Relaxed structures from a DFT study of interstitial H next to interstitial H in ZnS (F-43m)

They can include metastable forms and reference structures, such as a clean host or a free molecule. Learned potentials proposed many of the starting structures, and made any amorphous part.

The perfect supercell (256 S and 256 Zn atoms), relaxed in r2SCAN:
512
Lattice="0 21.5606 0 -21.5606 0 0 0 0 21.5606" pbc="T T T"
Zn -16.171 0 0
Zn -10.781 0 0
Zn -5.39 0 0
Zn 0 0 0
Zn -18.866 2.695 0
Zn -13.476 2.695 0
Zn -8.086 2.695 0
Zn -2.695 2.695 0
Zn -16.171 5.39 0
Zn -10.781 5.39 0
Zn -5.39 5.39 0
Zn 0 5.39 0
Zn -18.866 8.085 0
Zn -13.476 8.085 0
Zn -8.086 8.086 0
Zn -2.695 8.086 0
Zn -16.171 10.78 0
Zn -10.781 10.781 0
Zn -5.39 10.781 0
Zn 0 10.781 0
Zn -18.866 13.475 0
Zn -13.476 13.476 0
Zn -8.086 13.476 0
Zn -2.695 13.476 0
Zn -16.171 16.171 0
Zn -10.781 16.171 0
Zn -5.39 16.171 0
Zn 0 16.171 0
Zn -18.866 18.866 0
Zn -13.476 18.866 0
Zn -8.086 18.866 0
Zn -2.695 18.866 0
S -20.213 1.348 1.347
S -14.823 1.348 1.347
S -9.433 1.348 1.347
S -4.043 1.348 1.347
S -17.518 4.043 1.347
S -12.128 4.043 1.347
S -6.738 4.043 1.347
S -1.348 4.043 1.347
S -20.213 6.738 1.347
S -14.823 6.738 1.347
S -9.433 6.738 1.347
S -4.043 6.738 1.347
S -17.518 9.433 1.347
S -12.128 9.433 1.347
S -6.738 9.433 1.347
S -1.348 9.433 1.347
S -20.213 12.128 1.347
S -14.823 12.128 1.347
S -9.433 12.128 1.347
S -4.043 12.128 1.347
S -17.518 14.823 1.347
S -12.128 14.823 1.347
S -6.738 14.823 1.347
S -1.348 14.823 1.347
S -20.213 17.518 1.347
S -14.823 17.518 1.347
S -9.433 17.518 1.347
S -4.043 17.518 1.347
S -17.518 20.213 1.347
S -12.128 20.213 1.347
S -6.738 20.213 1.347
S -1.348 20.213 1.347
Zn -18.866 0 2.695
Zn -13.476 0 2.695
Zn -8.086 0 2.695
Zn -2.695 0 2.695
Zn -16.171 2.695 2.695
Zn -10.781 2.695 2.695
Zn -5.391 2.695 2.695
Zn 0 2.695 2.695
Zn -18.866 5.39 2.695
Zn -13.476 5.39 2.695
Zn -8.086 5.39 2.695
Zn -2.695 5.39 2.695
Zn -16.171 8.085 2.695
Zn -10.781 8.085 2.695
Zn -5.391 8.085 2.695
Zn 0 8.085 2.695
Zn -18.866 10.78 2.695
Zn -13.476 10.78 2.695
Zn -8.086 10.781 2.695
Zn -2.695 10.781 2.695
Zn -16.171 13.476 2.695
Zn -10.781 13.476 2.695
Zn -5.39 13.476 2.695
Zn 0 13.476 2.695
Zn -18.866 16.171 2.695
Zn -13.476 16.171 2.695
Zn -8.085 16.171 2.695
Zn -2.695 16.171 2.695
Zn -16.171 18.866 2.695
Zn -10.781 18.866 2.695
Zn -5.39 18.866 2.695
Zn 0 18.866 2.695
S -17.518 1.348 4.042
S -12.128 1.348 4.042
S -6.738 1.348 4.042
S -1.348 1.348 4.042
S -20.213 4.043 4.042
S -14.823 4.043 4.042
S -9.433 4.043 4.042
S -4.043 4.043 4.042
S -17.518 6.738 4.042
S -12.128 6.738 4.042
S -6.738 6.738 4.042
S -1.348 6.738 4.042
S -20.213 9.433 4.042
S -14.823 9.433 4.042
S -9.433 9.433 4.042
S -4.043 9.433 4.042
S -17.518 12.128 4.042
S -12.128 12.128 4.042
S -6.738 12.128 4.042
S -1.348 12.128 4.042
S -20.213 14.823 4.042
S -14.823 14.823 4.042
S -9.433 14.823 4.042
S -4.043 14.823 4.042
S -17.518 17.518 4.042
S -12.128 17.518 4.042
S -6.738 17.518 4.043
S -1.348 17.518 4.042
S -20.213 20.213 4.042
S -14.823 20.213 4.042
S -9.433 20.213 4.042
S -4.043 20.213 4.043
Zn -16.171 0 5.39
Zn -10.781 0 5.39
Zn -5.39 0 5.39
Zn 0 0 5.39
Zn -18.866 2.695 5.39
Zn -13.476 2.695 5.39
Zn -8.086 2.695 5.39
Zn -2.695 2.695 5.39
Zn -16.171 5.39 5.39
Zn -10.781 5.39 5.39
Zn -5.391 5.39 5.39
Zn 0 5.39 5.39
Zn -18.866 8.085 5.39
Zn -13.476 8.085 5.39
Zn -8.086 8.085 5.39
Zn -2.695 8.085 5.39
Zn -16.171 10.781 5.39
Zn -10.781 10.78 5.39
Zn -5.391 10.78 5.39
Zn 0 10.781 5.39
Zn -18.866 13.476 5.39
Zn -13.476 13.476 5.39
Zn -8.086 13.476 5.39
Zn -2.695 13.476 5.39
Zn -16.171 16.171 5.39
Zn -10.781 16.171 5.39
Zn -5.39 16.171 5.39
Zn 0 16.171 5.39
Zn -18.866 18.866 5.39
Zn -13.476 18.866 5.39
Zn -8.085 18.866 5.39
Zn -2.695 18.866 5.39
S -20.213 1.348 6.738
S -14.823 1.348 6.738
S -9.433 1.348 6.738
S -4.043 1.348 6.738
S -17.518 4.043 6.738
S -12.128 4.043 6.738
S -6.738 4.043 6.738
S -1.348 4.043 6.738
S -20.213 6.738 6.738
S -14.823 6.738 6.738
S -9.433 6.738 6.738
S -4.043 6.738 6.738
S -17.518 9.433 6.738
S -12.128 9.433 6.738
S -6.738 9.433 6.737
S -1.348 9.433 6.737
S -20.213 12.128 6.738
S -14.823 12.128 6.738
S -9.433 12.128 6.738
S -4.043 12.128 6.738
S -17.518 14.823 6.738
S -12.128 14.823 6.738
S -6.738 14.823 6.738
S -1.348 14.823 6.738
S -20.213 17.518 6.738
S -14.823 17.518 6.738
S -9.433 17.518 6.738
S -4.043 17.518 6.738
S -17.518 20.213 6.738
S -12.128 20.213 6.738
S -6.738 20.213 6.738
S -1.348 20.213 6.738
Zn -18.866 0 8.085
Zn -13.476 0 8.085
Zn -8.086 0 8.085
Zn -2.695 0 8.085
Zn -16.171 2.695 8.085
Zn -10.781 2.695 8.085
Zn -5.391 2.695 8.085
Zn 0 2.695 8.085
Zn -18.866 5.39 8.085
Zn -13.476 5.39 8.085
Zn -8.086 5.39 8.085
Zn -2.696 5.39 8.085
Zn -16.171 8.085 8.085
Zn -10.781 8.085 8.085
Zn -5.391 8.085 8.085
Zn 0 8.085 8.085
Zn -18.866 10.78 8.085
Zn -13.476 10.781 8.085
Zn -8.086 10.78 8.085
Zn -2.695 10.78 8.085
Zn -16.171 13.475 8.085
Zn -10.781 13.476 8.085
Zn -5.39 13.476 8.085
Zn 0 13.476 8.085
Zn -18.866 16.171 8.085
Zn -13.476 16.171 8.085
Zn -8.085 16.171 8.085
Zn -2.695 16.171 8.085
Zn -16.171 18.866 8.085
Zn -10.781 18.866 8.085
Zn -5.39 18.866 8.085
Zn 0 18.866 8.085
S -17.518 1.348 9.433
S -12.128 1.348 9.433
S -6.738 1.348 9.433
S -1.348 1.348 9.433
S -20.213 4.043 9.433
S -14.823 4.043 9.433
S -9.433 4.043 9.433
S -4.043 4.043 9.433
S -17.518 6.738 9.433
S -12.128 6.738 9.433
S -6.738 6.738 9.433
S -1.348 6.738 9.433
S -20.213 9.433 9.433
S -14.823 9.433 9.433
S -9.433 9.433 9.433
S -4.043 9.433 9.433
S -17.518 12.128 9.433
S -12.128 12.128 9.433
S -6.738 12.128 9.433
S -1.348 12.128 9.433
S -20.213 14.823 9.433
S -14.823 14.823 9.433
S -9.433 14.823 9.433
S -4.043 14.823 9.433
S -17.518 17.518 9.433
S -12.128 17.518 9.433
S -6.738 17.518 9.433
S -1.348 17.518 9.433
S -20.213 20.213 9.433
S -14.823 20.213 9.433
S -9.433 20.213 9.433
S -4.043 20.213 9.433
Zn -16.171 0 10.78
Zn -10.781 0 10.78
Zn -5.39 0 10.78
Zn 0 0 10.78
Zn -18.866 2.695 10.78
Zn -13.476 2.695 10.78
Zn -8.086 2.695 10.78
Zn -2.695 2.695 10.78
Zn -16.171 5.39 10.78
Zn -10.781 5.39 10.78
Zn -5.391 5.39 10.78
Zn 0 5.39 10.78
Zn -18.866 8.085 10.78
Zn -13.476 8.085 10.78
Zn -8.086 8.085 10.78
Zn -2.696 8.085 10.78
Zn -16.171 10.78 10.78
Zn -10.781 10.78 10.78
Zn -5.39 10.781 10.78
Zn 0 10.78 10.78
Zn -18.866 13.476 10.78
Zn -13.476 13.476 10.78
Zn -8.086 13.476 10.78
Zn -2.695 13.475 10.78
Zn -16.171 16.171 10.78
Zn -10.781 16.171 10.78
Zn -5.39 16.171 10.78
Zn 0 16.171 10.78
Zn -18.866 18.866 10.78
Zn -13.476 18.866 10.78
Zn -8.085 18.866 10.78
Zn -2.695 18.866 10.78
S -20.213 1.348 12.128
S -14.823 1.348 12.128
S -9.433 1.348 12.128
S -4.043 1.348 12.128
S -17.518 4.043 12.128
S -12.128 4.043 12.128
S -6.738 4.043 12.128
S -1.348 4.043 12.128
S -20.213 6.738 12.128
S -14.823 6.738 12.128
S -9.433 6.738 12.128
S -4.043 6.738 12.128
S -17.518 9.433 12.128
S -12.128 9.433 12.128
S -6.738 9.433 12.128
S -1.348 9.433 12.128
S -20.213 12.128 12.128
S -14.823 12.128 12.128
S -9.433 12.128 12.128
S -4.043 12.128 12.128
S -17.518 14.823 12.128
S -12.128 14.823 12.128
S -6.738 14.823 12.128
S -1.348 14.823 12.128
S -20.213 17.518 12.128
S -14.823 17.518 12.128
S -9.433 17.518 12.128
S -4.043 17.518 12.128
S -17.518 20.213 12.128
S -12.128 20.213 12.128
S -6.738 20.213 12.128
S -1.348 20.213 12.128
Zn -18.866 0 13.475
Zn -13.476 0 13.475
Zn -8.085 0 13.475
Zn -2.695 0 13.475
Zn -16.171 2.695 13.475
Zn -10.781 2.695 13.475
Zn -5.39 2.695 13.475
Zn 0 2.695 13.475
Zn -18.866 5.39 13.475
Zn -13.476 5.39 13.475
Zn -8.085 5.39 13.475
Zn -2.695 5.39 13.475
Zn -16.171 8.085 13.475
Zn -10.781 8.085 13.475
Zn -5.39 8.085 13.475
Zn 0 8.085 13.475
Zn -18.866 10.781 13.475
Zn -13.476 10.78 13.475
Zn -8.086 10.78 13.475
Zn -2.695 10.78 13.475
Zn -16.171 13.476 13.475
Zn -10.781 13.476 13.475
Zn -5.39 13.476 13.475
Zn 0 13.476 13.475
Zn -18.866 16.171 13.475
Zn -13.476 16.171 13.475
Zn -8.085 16.171 13.475
Zn -2.695 16.171 13.475
Zn -16.171 18.866 13.475
Zn -10.781 18.866 13.475
Zn -5.39 18.866 13.475
Zn 0 18.866 13.475
S -17.518 1.348 14.823
S -12.128 1.348 14.823
S -6.738 1.348 14.823
S -1.348 1.348 14.823
S -20.213 4.043 14.823
S -14.823 4.043 14.823
S -9.433 4.043 14.823
S -4.043 4.043 14.823
S -17.518 6.738 14.823
S -12.128 6.738 14.823
S -6.738 6.738 14.823
S -1.348 6.738 14.823
S -20.213 9.433 14.823
S -14.823 9.433 14.823
S -9.433 9.433 14.823
S -4.043 9.433 14.823
S -17.518 12.128 14.823
S -12.128 12.128 14.823
S -6.738 12.128 14.823
S -1.348 12.128 14.823
S -20.213 14.823 14.823
S -14.823 14.823 14.823
S -9.433 14.823 14.823
S -4.043 14.823 14.823
S -17.518 17.518 14.823
S -12.128 17.518 14.823
S -6.738 17.518 14.823
S -1.348 17.518 14.823
S -20.213 20.213 14.823
S -14.823 20.213 14.823
S -9.433 20.213 14.823
S -4.043 20.213 14.823
Zn -16.171 0 16.17
Zn -10.781 0 16.17
Zn -5.39 0 16.17
Zn 0 0 16.17
Zn -18.866 2.695 16.17
Zn -13.476 2.695 16.17
Zn -8.086 2.695 16.17
Zn -2.695 2.695 16.17
Zn -16.171 5.39 16.17
Zn -10.781 5.39 16.17
Zn -5.39 5.39 16.17
Zn 0 5.39 16.17
Zn -18.866 8.085 16.17
Zn -13.476 8.085 16.17
Zn -8.086 8.085 16.17
Zn -2.695 8.085 16.17
Zn -16.171 10.78 16.17
Zn -10.781 10.78 16.17
Zn -5.391 10.781 16.17
Zn 0 10.781 16.17
Zn -18.866 13.476 16.17
Zn -13.476 13.476 16.17
Zn -8.086 13.476 16.17
Zn -2.695 13.476 16.17
Zn -16.171 16.171 16.17
Zn -10.781 16.171 16.17
Zn -5.391 16.171 16.17
Zn 0 16.171 16.17
Zn -18.866 18.866 16.17
Zn -13.476 18.866 16.17
Zn -8.086 18.866 16.17
Zn -2.695 18.866 16.17
S -20.213 1.348 17.518
S -14.823 1.348 17.518
S -9.433 1.348 17.518
S -4.043 1.348 17.518
S -17.518 4.043 17.518
S -12.128 4.043 17.518
S -6.738 4.043 17.518
S -1.348 4.043 17.518
S -20.213 6.738 17.518
S -14.823 6.738 17.518
S -9.433 6.738 17.518
S -4.043 6.738 17.518
S -17.518 9.433 17.518
S -12.128 9.433 17.518
S -6.738 9.433 17.518
S -1.348 9.433 17.518
S -20.213 12.128 17.518
S -14.823 12.128 17.518
S -9.433 12.128 17.518
S -4.043 12.128 17.518
S -17.518 14.823 17.518
S -12.128 14.823 17.518
S -6.738 14.823 17.518
S -1.348 14.823 17.518
S -20.213 17.518 17.518
S -14.823 17.518 17.518
S -9.433 17.518 17.518
S -4.043 17.518 17.518
S -17.518 20.213 17.518
S -12.128 20.213 17.518
S -6.738 20.213 17.518
S -1.348 20.213 17.518
Zn -18.866 0 18.865
Zn -13.476 0 18.865
Zn -8.086 0 18.865
Zn -2.695 0 18.865
Zn -16.171 2.695 18.865
Zn -10.781 2.695 18.865
Zn -5.39 2.695 18.865
Zn 0 2.695 18.865
Zn -18.866 5.39 18.865
Zn -13.476 5.39 18.865
Zn -8.085 5.39 18.865
Zn -2.695 5.39 18.865
Zn -16.171 8.085 18.865
Zn -10.781 8.085 18.865
Zn -5.39 8.085 18.865
Zn 0 8.085 18.865
Zn -18.866 10.78 18.865
Zn -13.476 10.781 18.865
Zn -8.085 10.781 18.865
Zn -2.695 10.781 18.865
Zn -16.171 13.476 18.865
Zn -10.781 13.476 18.865
Zn -5.39 13.476 18.865
Zn 0 13.476 18.865
Zn -18.866 16.171 18.865
Zn -13.476 16.171 18.865
Zn -8.086 16.171 18.865
Zn -2.695 16.171 18.865
Zn -16.171 18.866 18.865
Zn -10.781 18.866 18.865
Zn -5.391 18.866 18.865
Zn 0 18.866 18.865
S -17.518 1.348 20.213
S -12.128 1.348 20.213
S -6.738 1.348 20.213
S -1.348 1.348 20.213
S -20.213 4.043 20.213
S -14.823 4.043 20.213
S -9.433 4.043 20.213
S -4.043 4.043 20.213
S -17.518 6.738 20.213
S -12.128 6.738 20.213
S -6.738 6.738 20.213
S -1.348 6.738 20.213
S -20.213 9.433 20.213
S -14.823 9.433 20.213
S -9.433 9.433 20.213
S -4.043 9.433 20.213
S -17.518 12.128 20.213
S -12.128 12.128 20.213
S -6.738 12.128 20.213
S -1.348 12.128 20.213
S -20.213 14.823 20.213
S -14.823 14.823 20.213
S -9.433 14.823 20.213
S -4.043 14.823 20.213
S -17.518 17.518 20.213
S -12.128 17.518 20.213
S -6.738 17.518 20.213
S -1.348 17.518 20.213
S -20.213 20.213 20.213
S -14.823 20.213 20.213
S -9.433 20.213 20.213
S -4.043 20.213 20.213
